Relaxed structures: amorphous Si64Al31Na5 oxide

A learned potential made each cell by melting and quenching, and DFT then relaxed it at 0 K.

A cell of the glass, with its volume free (Al12Na2O65Si23), relaxed in r2SCAN+rVV10:
102
Lattice="11.2954 0 0 0 11.2954 0 0 0 11.2954" pbc="T T T"
Si 1.099 3.056 0.02
O 5.123 4.496 0.035
O 2.128 4.278 0.163
Si 9.397 3.365 0.302
Al 3.761 3.544 0.427
O 8.77 7.355 0.423
O 10.321 9.437 0.54
O 10.961 3.377 0.707
O 8.831 4.82 0.788
O 1.838 1.884 0.926
O 3.869 11.275 0.891
O 1.298 10.659 0.969
O 8.571 2.274 1.153
O 6.162 6.514 1.251
Si 2.345 0.452 1.405
Si 9.672 8.172 1.418
Al 11.097 10.559 1.838
Na 1.912 5.455 2.145
O 6.32 9.783 2.145
O 3.731 3.298 2.172
O 10.859 7.344 2.18
O 10.173 0.598 2.327
Al 4.807 10.536 2.313
O 8.797 8.928 2.521
Si 9.06 1.695 2.59
Si 5.741 6.592 2.784
O 4.211 7.107 2.848
O 2.482 0.719 3.01
Si 7.334 9.078 3.181
O 7.721 1.137 3.33
Al 2.64 2.574 3.268
O 0.161 9.644 3.252
O 9.68 2.992 3.412
O 1.111 3.41 3.384
Na 8.5 5.149 3.405
O 3.668 9.674 3.423
O 1.87 7.622 3.495
O 6.765 7.597 3.524
Si 0.305 8.09 3.497
O 5.088 0.452 3.634
O 5.974 5.213 3.61
Si 3.386 8.101 3.846
Si 11.044 3.413 4.246
Si 6.411 1.252 4.264
O 6.012 2.781 4.424
Al 3.401 0.234 4.522
O 7.575 9.817 4.588
O 10.803 4.948 4.726
O 10.934 7.554 4.837
O 3.194 2.034 4.885
Si 5.659 4.285 4.903
O 3.831 7.763 5.352
O 11.099 2.375 5.489
O 8.757 6.257 5.519
O 4.217 4.41 5.564
Si 10.367 6.256 5.633
O 6.632 0.597 5.738
Si 6.897 10.294 5.984
O 2.945 10.883 6.034
O 6.759 4.538 6.083
O 5.477 9.559 6.159
Al 3.274 3.141 6.261
Si 4.921 8.066 6.538
O 6.158 7.049 6.639
O 1.716 3.646 6.748
Si 0.464 2.686 6.946
Al 7.66 6.172 6.878
O 10.882 6.31 7.143
O 7.829 9.964 7.251
Al 2.649 0.464 7.453
O 0.944 1.193 7.545
Al 6.977 3.488 7.484
O 3.661 1.96 7.606
O 8.251 2.329 7.678
O 10.672 3.413 7.878
O 8.234 4.757 8.005
O 8.531 7.509 8.033
O 4.131 8.119 7.959
Si 9.179 3.419 8.434
O 5.641 3.221 8.491
Si 7.839 8.941 8.517
Al 10.23 6.992 8.585
Si 4.65 2.079 9.007
O 6.39 8.668 9.116
O 2.467 0.011 9.203
O 5.143 0.549 9.241
Al 0.849 0.784 9.325
Si 4.849 8.254 9.42
O 10.964 8.374 9.37
O 8.713 9.609 9.705
O 0.846 2.38 9.908
O 9.886 5.865 9.87
O 10.915 11.053 9.876
O 9.139 3.163 10.03
Si 10.284 9.619 10.096
O 4.807 6.851 10.219
Al 3.952 11.035 10.232
O 7.203 5.851 10.286
O 4.173 9.352 10.349
O 3.845 2.361 10.383
Si 8.685 5.954 10.909
Si 5.778 5.893 11.074

A cell of the glass, with its volume free (Al10Na2O62Si23), relaxed in r2SCAN+rVV10:
97
Lattice="10.9629 0 0 0 10.9629 0 0 0 10.9629" pbc="T T T"
O 4.924 6.273 0.049
O 2.837 8.319 0.001
Al 3.261 6.698 0.146
O 0.757 10.351 0.077
O 5.684 2.876 0.225
Si 0.055 0.759 0.462
Si 8.7 7.459 0.492
Al 6.244 10.123 0.464
O 7.79 4.424 0.94
O 9.702 6.284 0.933
O 9.537 0.625 1.104
Si 9.397 4.718 1.101
O 3.562 2.031 1.319
O 2.212 5.93 1.309
O 0.965 1.575 1.577
O 6.989 0.232 1.659
O 5.721 8.94 1.689
O 8.232 8.165 1.882
Si 8.371 0.823 2.197
Si 2.279 2.142 2.316
O 8.022 2.357 2.645
O 9.822 4.239 2.596
Na 4.71 0.109 2.7
O 2.15 3.68 2.745
Si 2.435 5.297 2.747
Si 6.853 8.402 2.693
O 3.996 5.665 3.144
O 6.384 6.928 3.403
O 9.057 0.21 3.568
O 2.762 1.185 3.603
Si 8.801 3.44 3.58
O 7.142 9.357 3.944
O 1.524 5.85 4.002
Si 4.796 6.665 4.104
O 7.852 4.454 4.377
O 4.103 8.082 4.368
O 0.536 0.678 4.611
Si 9.92 0.938 4.717
O 9.577 2.531 4.702
Al 7.107 5.903 4.858
Si 2.075 0.755 5.056
O 4.955 10.809 5.191
O 3.002 4.297 5.395
O 5.439 5.947 5.414
Al 6.702 10.1 5.386
Si 1.643 5.223 5.498
Al 4.155 9.162 5.73
O 2.591 10.274 5.717
O 0.414 4.378 6.045
O 4.94 2.467 6.133
O 7.861 6.831 6.129
O 9.44 0.395 6.155
O 2.459 1.863 6.188
O 6.944 0.668 6.265
Si 5.357 0.934 6.421
Si 3.464 3.142 6.404
O 5.899 8.87 6.384
O 10.081 8.82 6.491
O 1.947 6.393 6.624
Na 8.317 2.386 6.826
Al 9.314 7.378 7.072
O 3.342 8.448 7.197
Si 10.156 10.287 7.162
Al 6.637 7.573 7.284
O 0.672 10.806 7.391
Al 2.068 9.833 7.466
Al 10.806 4.569 7.703
O 4.818 0.349 7.83
O 10.132 6.129 7.814
O 3.556 3.839 7.856
Si 2.393 7.265 7.889
O 8.09 8.188 8.167
O 9.721 3.294 8.251
O 5.722 6.868 8.529
O 1.371 8.381 8.557
O 9.34 10.384 8.566
O 1.153 4.274 8.822
Si 2.681 4.512 9.039
O 2.762 10.42 9.024
O 2.887 6.212 9.091
Si 4.123 0.301 9.319
Si 8.513 9.254 9.36
O 3.731 1.826 9.642
O 6.598 4.693 9.596
Si 9.709 2.818 9.787
Si 6.117 6.23 9.956
O 10.741 1.609 10.064
O 8.105 2.515 10.11
Al 1.787 9.324 10.147
O 7.239 9.815 10.082
O 9.463 8.48 10.446
O 3.313 4.101 10.488
O 7.409 6.941 10.647
O 4.844 10.725 10.618
Si 7.046 3.604 10.706
Si 4.102 2.735 10.919
O 10.155 3.942 10.884

A cell of the glass, with its volume free (Al11NaO63Si23), relaxed in r2SCAN+rVV10:
98
Lattice="10.79 0 0 0 10.79 0 0 0 10.79" pbc="T T T"
Al 5.318 2.068 0.094
O 0.593 3.521 0.095
Si 0.446 10.178 0.244
O 1.084 0.834 0.553
Al 8.206 1.704 0.577
Si 6.279 8.08 0.734
O 1.261 8.846 0.655
O 0.727 6.159 0.758
Si 1.261 2.377 1.098
O 7.87 8.314 1.096
O 2.825 2.666 1.166
O 5.774 6.618 1.176
O 9.908 10.089 1.196
O 5.453 9.279 1.407
O 7.561 0.183 1.485
Si 1.336 7.45 1.526
O 5.263 1.693 1.835
O 7.998 2.839 1.826
O 2.895 7.205 1.834
Si 8.502 9.623 1.752
Al 5.811 0.045 2.025
Al 3.995 2.946 2.393
O 0.505 2.482 2.54
Si 5.632 5.725 2.528
O 4.552 4.564 2.557
O 7.088 5.148 2.824
O 0.529 7.592 2.941
Si 8.028 3.863 3.097
O 9.552 4.416 3.159
Al 3.541 7.688 3.324
O 8.469 9.431 3.38
O 3.615 9.449 3.506
O 5.166 6.927 3.633
Si 0.054 3.564 3.702
O 3.373 2.201 3.792
O 1.136 4.741 3.885
O 6.031 10.453 3.869
Al 0.706 6.379 4.249
Na 10.607 9.222 4.478
Si 7.618 10.27 4.492
O 7.652 3.241 4.551
O 2.471 7.043 4.657
Si 4.567 9.957 4.662
O 8.435 0.754 4.834
O 10.378 2.755 5.039
O 7.407 6.693 5.211
Si 3.568 1.948 5.316
O 10.137 6.907 5.28
Al 5.731 6.934 5.437
Al 8.774 2.304 5.504
O 4.091 0.393 5.56
O 4.818 8.65 5.621
O 7.363 9.428 5.82
O 4.756 2.879 5.924
O 4.487 5.744 5.858
Si 2.986 6.238 6.025
O 2.193 2.127 6.142
Si 8.754 6.64 6.078
O 1.643 5.489 6.481
O 8.801 5.184 6.834
O 9.664 9.995 7.055
O 1.266 10.654 7.129
Si 8.2 9.303 7.226
O 2.994 7.313 7.339
O 8.542 7.727 7.324
Si 5.221 3.131 7.425
Al 4.343 8.439 7.362
Si 1.594 1.425 7.455
O 8.534 1.847 7.492
O 5.809 7.442 7.458
O 6.678 3.789 7.622
O 0.563 8.122 7.735
Al 1.241 6.563 7.831
Si 0.232 9.649 7.899
O 5.44 1.513 8.014
O 0.318 2.204 8.077
Si 7.983 4.674 8.125
O 4.153 9.886 8.185
O 4.065 3.843 8.271
O 7.391 10.148 8.327
Al 7.19 1.059 8.529
O 2.797 1.385 8.538
Si 9.641 2.349 8.717
Si 4.148 0.554 8.779
Si 6.112 6.831 8.943
O 9.033 3.825 9.005
O 0.584 5.558 9.04
O 7.394 5.865 9.024
O 4.778 6.06 9.366
O 0.11 10.074 9.454
Si 4.144 4.63 9.721
O 6.235 8.11 9.908
O 9.387 1.495 10.063
O 6.91 1.736 10.154
O 4.515 0.65 10.31
O 2.718 4.939 10.326
Si 1.107 5.023 10.454
O 5.087 3.734 10.642

A cell of the glass, with its volume free (Al12Na2O65Si23), relaxed in r2SCAN+rVV10:
102
Lattice="11.1441 0 0 0 11.1441 0 0 0 11.1441" pbc="T T T"
Si 8.523 0.455 0.054
O 4.956 10.458 0.079
Al 6.408 9.508 0.28
Al 1.006 5.225 0.57
O 7.411 6.368 0.705
O 7.827 10.352 0.712
Al 0.265 0.895 0.842
O 8.173 1.814 0.869
O 2.646 9.658 0.944
O 4.295 5.145 1.044
O 11.052 3.987 1.066
Al 6.134 5.123 1.066
O 0.325 8.388 1.052
Si 3.937 10.623 1.301
O 3.622 1.073 1.553
O 6.182 8.496 1.686
O 6.425 3.599 1.758
Si 1.368 9.277 1.858
O 1.941 5.784 1.966
Si 7.232 7.379 2.014
Si 7.688 2.692 2.105
O 0.663 10.746 2.071
O 10.743 1.736 2.374
Si 10.487 3.406 2.428
Si 3.237 4.976 2.37
O 3.018 3.394 2.548
O 8.895 3.672 2.561
O 8.578 7.798 2.744
O 6.301 6.226 2.816
O 4.372 10.141 2.774
Si 3.502 1.909 2.926
O 9.328 10.414 3.299
Al 10.733 0.224 3.383
O 7.396 1.722 3.379
O 1.864 8.749 3.386
O 4.059 5.49 3.689
O 4.822 1.917 3.828
O 0.018 3.943 3.763
Si 9.059 8.928 3.836
O 2.349 1.31 3.913
Al 3.573 9.203 3.935
Si 5.308 6.416 4.113
Si 6.253 1.631 4.49
O 4.66 7.923 4.524
O 10.325 8.298 4.569
O 7.775 9.048 4.847
O 0.512 10.88 4.797
Si 2.012 0.233 5.061
Al 0.791 8.313 5.125
O 6.287 0.172 5.188
O 1.407 6.672 5.271
O 3.065 10.193 5.285
Al 10.903 3.608 5.401
O 6.217 6.339 5.448
O 10.153 2.039 5.593
O 6.478 2.789 5.625
Si 7.242 10.193 5.865
O 1.507 3.923 6.016
Al 5.489 7.789 6.23
O 10.612 5.106 6.367
Si 1.062 5.561 6.352
O 1.956 1.155 6.467
O 8.558 11.011 6.45
Na 8.309 5.717 6.625
Si 9.525 1.138 6.796
O 4.144 3.073 6.79
O 0.921 8.859 6.82
O 6.263 9.26 6.804
Al 2.508 2.844 6.929
Si 5.707 3.012 7.04
O 4.332 7.132 7.287
O 10.786 0.641 7.723
O 8.707 2.188 7.7
O 6.22 4.406 7.725
O 1.923 5.852 7.704
Si 1.2 0.814 7.966
O 6.151 1.81 8.054
Si 3.155 6.762 8.304
Si 1.331 9.08 8.354
O 1.784 2.282 8.514
O 1.863 10.648 8.565
Si 7.575 1.96 8.843
O 2.65 8.229 8.791
Na 4.867 9.475 8.935
O 7.768 5.992 9.029
Si 6.849 4.692 9.204
O 0.225 8.8 9.479
O 3.721 5.972 9.57
O 7.844 0.66 9.708
O 7.626 3.354 9.671
O 4.073 3.127 9.95
O 6.585 8.457 10.05
Al 2.4 2.644 10.239
Al 7.808 7.265 10.24
O 5.765 4.931 10.416
Si 3.961 4.669 10.509
O 0.412 6.384 10.603
Si 10.912 7.843 10.731
O 9.329 7.859 10.7
O 2.26 4.323 10.834
O 10.107 0.359 11.037
O 1.531 1.468 11.05

A cell of the glass, with its volume free (Al10Na2O62Si23), relaxed in r2SCAN+rVV10:
97
Lattice="11.0955 0 0 0 11.0955 0 0 0 11.0955" pbc="T T T"
O 5.093 3.402 0.336
O 3.821 1.07 0.464
Si 3.671 2.678 0.578
O 6.369 5.59 0.573
Si 6.554 3.983 0.72
Si 5.612 6.909 1.046
O 8.134 9.997 1.205
Si 8.995 0.299 1.274
O 9.864 7.103 1.277
O 0.918 8.967 1.451
O 4.181 6.54 1.735
O 1.434 6.292 1.855
O 6.667 7.797 1.87
O 3.258 3.046 2.104
O 10.347 10.999 2.071
O 8.149 1.316 2.17
Al 0.183 7.476 2.175
O 7.001 3.669 2.25
Si 7.321 9.21 2.382
Si 0.421 10.048 2.584
O 5.901 10.068 2.564
Si 2.831 6.383 2.693
Si 7.89 2.596 3.093
O 1.595 10.944 3.122
O 10.911 8.71 3.475
O 9.288 3.246 3.625
O 2.848 5.06 3.625
O 2.666 7.64 3.627
Si 3.369 3.544 3.653
O 8.221 9.05 3.702
O 4.554 0.997 3.948
Si 5.162 10.552 3.877
Al 2.723 0.549 4.206
O 3.715 9.969 4.343
O 7.109 2.048 4.358
O 2.437 2.42 4.452
O 4.725 3.577 4.512
Al 9.63 8.971 4.75
Al 5.553 2.154 4.954
Al 3.12 8.448 5.044
O 6.256 10.394 5.028
Si 9.79 3.575 5.129
O 10.03 5.201 5.213
O 10.517 10.287 5.52
O 11.077 2.791 5.608
O 1.786 0.48 5.768
O 1.709 8.905 5.945
Al 1.546 2.283 6.031
O 4.401 7.734 5.967
O 9.639 7.696 5.954
O 8.592 3.251 6.205
Si 0.865 10.259 6.224
Si 9.618 6.191 6.436
O 5.739 1.329 6.611
Si 6.169 10.792 6.565
O 8.217 5.665 7.111
O 7.648 10.601 7.141
O 5.031 9.926 7.288
Si 4.934 8.266 7.372
O 2.228 2.803 7.509
Si 8.06 4.096 7.462
O 10.665 5.864 7.705
O 0.85 10.327 7.837
O 6.613 3.665 7.947
Na 1.069 7.782 7.922
O 6.29 7.734 8.033
Al 6.168 2.035 8.256
O 3.754 7.981 8.485
O 9.24 3.723 8.687
Si 8.131 10.835 8.685
O 7.773 1.375 8.83
O 9.701 10.691 8.8
Si 10.555 4.773 8.937
Si 0.15 0.035 9.081
O 0.246 1.665 9.058
Si 1.753 2.514 9.072
O 2.587 1.019 9.219
O 0.83 4.028 9.169
O 5.161 1.242 9.326
Al 6.962 8.175 9.568
O 7.269 9.878 9.611
Si 3.896 0.543 10.006
Al 8.707 2.366 10
Si 3.882 8.461 10.029
O 10.933 7.889 10.074
O 4.079 10.038 10.118
O 8.279 7.297 10.187
O 10.192 5.471 10.344
O 0.76 10.507 10.409
O 2.589 3.157 10.527
O 5.317 7.8 10.697
O 2.529 7.961 10.688
O 7.654 3.422 10.814
Si 9.738 7.007 10.765
Al 1.045 8.889 10.819
O 9.315 1.086 11.003
Na 1.583 5.218 10.985

A cell of the glass, with its volume free (Al12Na2O65Si23), relaxed in r2SCAN+rVV10:
102
Lattice="11.1778 0 0 0 11.1778 0 0 0 11.1778" pbc="T T T"
Si 6.536 11.135 0.095
O 10.063 1.172 0.19
O 6.032 1.597 0.27
Si 4.088 9.314 0.396
Al 9.093 8.455 0.637
Al 4.108 1.785 0.72
O 10.412 9.745 0.681
Si 0.057 2.154 0.754
O 2.563 9.91 0.792
O 7.963 10.982 0.79
O 5.404 10.251 0.864
O 3.687 3.363 1.069
Si 9.544 11.143 1.122
O 1.234 1.258 1.336
O 9.44 6.863 1.318
O 4.212 8.049 1.436
Na 8.798 4.692 1.689
O 10.431 3.056 1.854
O 8.096 8.717 2.125
O 3.817 0.765 2.208
O 1.655 7.552 2.249
Al 2.061 0.032 2.251
Si 3.251 7.26 2.523
Al 3.179 4.061 2.575
O 3.62 5.738 2.619
O 9.685 0.191 2.679
Si 8.989 7.504 2.783
Na 5.99 8.875 2.915
O 1.48 3.917 3.034
O 1.112 9.97 3.027
Si 11.128 3.608 3.236
O 10.347 8.175 3.337
Si 0.742 8.437 3.306
Si 3.747 1.444 3.749
O 10.129 4.756 3.674
O 3.996 3.006 3.776
O 8.177 6.582 3.79
O 2.144 1.01 3.9
O 3.635 8.04 3.964
Al 9.564 0.984 4.167
O 10.836 2.258 4.201
O 7.988 1.51 4.634
O 4.662 0.581 4.758
Al 8.973 5.384 4.804
O 1.162 7.906 4.783
Al 0.91 1.401 5.136
O 7.797 4.164 5.203
Si 2.68 7.872 5.299
O 10.552 0.166 5.471
Si 7.694 2.671 5.709
O 9.884 6.062 6.076
O 2.984 6.511 6.078
O 1.368 2.803 6.178
O 9.87 8.747 6.187
O 2.761 9.19 6.271
O 2.009 0.514 6.392
Al 5.141 0.924 6.362
O 6.214 2.411 6.453
Si 10.162 10.258 6.69
O 8.746 2.372 6.926
O 3.916 2.123 7.05
Si 10.134 7.325 6.975
Si 2.289 2.001 7.175
Si 1.961 10.238 7.163
O 5.671 10.725 7.34
O 4.562 4.999 7.521
Si 3.779 6.407 7.509
O 0.396 10.12 7.515
O 8.865 10.755 7.515
Al 5.103 3.401 7.587
O 4.691 7.719 7.552
O 0.415 7.356 7.694
O 9.032 7.244 8.177
Al 7.292 10.517 8.18
Si 8.788 3.001 8.385
O 6.856 8.776 8.371
Al 5.026 9.155 8.417
O 2.923 10.557 8.44
O 7.897 4.396 8.458
O 1.935 1.832 8.72
O 10.324 3.345 8.698
O 2.693 6.536 8.717
Si 1.167 6.926 9.075
Si 7.907 7.804 9.148
O 5.454 2.816 9.164
O 7.997 2.105 9.528
Si 2.361 0.501 9.589
O 0.497 5.549 9.584
O 6.63 10.979 9.709
Si 10.813 4.279 9.939
O 7.243 6.512 9.904
Si 7.877 5.041 9.964
O 4.371 9.009 10.039
O 1.028 11.015 10.135
Si 6.599 2.64 10.234
O 1.028 8.08 10.193
O 8.531 8.753 10.256
O 3.57 0.851 10.553
O 9.386 4.847 10.572
O 0.494 3.279 10.861
O 6.981 4.07 10.947
Al 0.942 9.565 11.054
